Relaxed surfaces of Zr2ON2 (C2/m)

Miller indices refer to the conventional cell with roughly a = 13.8 Å, b = 3.3 Å, c = 8.3 Å, beta = 100.5°. A slab's termination, or an adsorbate's site, needn't be the most stable one. Unless it was free, the lattice is the bulk crystal's, which may come from another functional.

A (20-1) slab (12 N, 6 O and 12 Zr atoms), relaxed in r2SCAN:
30
Lattice="3.296 0 0 1.648 9.7131 0 0 0 25.4245" pbc="T T F"
N 3.296 3.87 7.526
N 1.648 7.107 7.65
Zr 1.648 4.928 8.185
O 1.648 0.736 8.43
Zr 3.296 8.008 8.444
Zr 3.296 2.131 8.706
N 1.648 3.348 9.705
O 3.296 6.115 9.759
N 1.648 8.668 10.103
O 3.296 1.512 10.926
Zr 1.648 0.006 11.127
Zr 1.648 6.837 11.248
Zr 3.296 3.685 11.34
N 1.648 4.871 12.029
N 3.296 7.69 12.212
N 1.648 0.412 13.212
N 3.296 3.23 13.395
Zr 1.648 4.416 14.084
Zr 3.296 1.264 14.177
Zr 3.296 8.095 14.297
O 1.648 6.589 14.498
N 1.648 9.146 15.321
O 1.648 1.986 15.666
N 3.296 4.753 15.719
Zr 1.648 5.97 16.719
Zr 1.648 0.093 16.98
O 3.296 7.365 16.995
Zr 3.296 3.173 17.24
N 3.296 0.994 17.775
N 1.648 4.231 17.898

A (40-1) slab (24 N, 12 O and 24 Zr atoms), relaxed in r2SCAN:
60
Lattice="3.296 0 0 1.648 16.658 0 0 0 28.1997" pbc="T T F"
N 3.296 4.722 7.773
Zr 1.648 14.972 8.102
N 3.296 16.145 8.06
Zr 1.648 5.902 8.231
O 1.648 12.98 8.333
N 1.648 10.273 8.435
Zr 3.296 11.428 8.941
O 3.296 7.332 9.036
Zr 3.296 3.513 9.449
O 1.648 2.165 9.554
Zr 1.648 8.866 9.925
N 1.648 4.94 9.976
Zr 1.648 0.086 10.128
N 1.648 15.43 10.092
N 3.296 9.891 10.691
N 3.296 12.53 10.817
Zr 3.296 6.014 11.343
Zr 1.648 13.635 11.341
N 1.648 7.296 11.546
N 3.296 1.033 11.657
O 3.296 3.712 11.714
Zr 1.648 2.385 12.381
Zr 3.296 10.997 12.539
O 3.296 15.026 12.455
N 1.648 12.482 13.118
O 1.648 9.737 13.217
N 3.296 6.24 13.4
Zr 1.648 16.338 13.385
Zr 1.648 7.591 13.652
N 1.648 0.851 13.994
N 1.648 3.493 14.206
Zr 3.296 13.411 14.548
Zr 3.296 4.664 14.815
N 1.648 14.761 14.799
O 3.296 11.264 14.983
N 3.296 8.52 15.082
O 1.648 5.976 15.745
Zr 1.648 10.005 15.661
Zr 1.648 1.959 15.819
O 3.296 0.632 16.486
N 3.296 3.31 16.543
N 3.296 13.705 16.654
Zr 3.296 7.367 16.859
Zr 1.648 14.988 16.857
N 1.648 8.472 17.383
N 1.648 11.111 17.509
Zr 1.648 4.258 18.072
N 3.296 5.572 18.108
N 3.296 16.061 18.224
Zr 3.296 12.136 18.275
O 1.648 2.179 18.645
Zr 3.296 0.831 18.751
O 1.648 13.67 19.163
Zr 1.648 9.574 19.258
N 3.296 10.729 19.765
O 3.296 8.022 19.867
Zr 3.296 15.099 19.969
N 1.648 4.857 20.14
Zr 3.296 6.03 20.098
N 1.648 16.28 20.427

A (001) slab (12 N, 6 O and 12 Zr atoms), relaxed in r2SCAN:
30
Lattice="3.296 0 0 -1.648 6.8396 0 0 0 33.1294" pbc="T T F"
O 0 5.686 7.441
Zr 1.648 5.764 8.522
N 0 0.694 9.557
N 0 5.154 10.201
Zr 1.648 0.58 10.773
Zr 1.648 4.446 11.549
N 1.648 2.359 11.955
O 1.648 6.681 12.424
N 0 4.325 12.946
Zr 0 2.338 13.407
Zr 0 6.092 14.091
N 1.648 1.339 14.674
N 1.648 5.869 15.312
O 0 3.417 15.725
Zr 0 1.119 16.35
Zr 1.648 4.242 16.78
O 1.648 1.944 17.404
N 1.648 6.331 17.817
N 0 4.022 18.456
Zr 0 6.109 19.039
Zr 1.648 3.023 19.723
N 1.648 1.036 20.184
O 1.648 5.52 20.705
N 0 3.002 21.174
Zr 0 0.915 21.581
Zr 0 4.781 22.356
N 1.648 0.207 22.929
N 1.648 4.667 23.573
Zr 1.648 6.436 24.608
O 0 6.515 25.688

A (401) slab (24 N, 12 O and 24 Zr atoms), relaxed in r2SCAN with the first 26 atoms held:
60
Lattice="3.296 0 0 -1.648 18.9313 0 0 0 26.4681" pbc="T T F"
N 0 2.835 11.158
N 0 18.283 11.18
Zr 1.648 4.525 11.509
Zr 1.648 17.096 11.575
Zr 1.648 1.42 11.754
Zr 0 10.433 11.788
O 0 15.392 11.771
Zr 0 7.328 12.033
Zr 1.648 13.688 11.966
N 1.648 9.017 12.384
N 0 12.5 12.362
N 1.648 6.215 12.777
O 0 0.879 13.116
O 1.648 3.278 13.353
N 1.648 16.873 13.691
N 0 10.587 14.106
N 1.648 14.071 14.084
Zr 0 15.76 14.435
Zr 1.648 9.4 14.502
Zr 0 2.737 14.715
O 0 7.696 14.697
Zr 0 12.655 14.68
Zr 1.648 5.992 14.893
Zr 1.648 18.563 14.959
N 1.648 1.321 15.31
N 0 4.805 15.288
N 0 13.45 7.791
O 0 -0.001 7.876
N 1.648 7.207 8.085
N 0 10.442 8.201
Zr 1.648 12.328 8.385
Zr 0 6.288 8.792
Zr 1.648 9.268 8.805
O 1.648 4.16 8.854
Zr 0 18.338 8.886
Zr 0 2.614 9.139
Zr 0 14.942 9.226
N 1.648 16.598 9.374
N 1.648 1.428 9.563
N 1.648 13.776 9.889
O 0 8.259 10.106
O 1.648 10.835 10.448
N 0 5.611 10.765
N 0 17.477 15.703
O 1.648 12.252 16.02
O 0 14.829 16.362
N 1.648 9.311 16.579
N 0 2.728 16.906
N 1.648 6.49 17.094
Zr 0 8.146 17.243
Zr 1.648 1.542 17.33
Zr 0 4.75 17.582
O -1.648 18.928 17.614
Zr 1.648 13.819 17.663
Zr 0 16.8 17.676
Zr 1.648 10.76 18.083
N 0 12.646 18.267
N 1.648 15.88 18.383
O 1.648 4.157 18.593
N 0 9.638 18.677
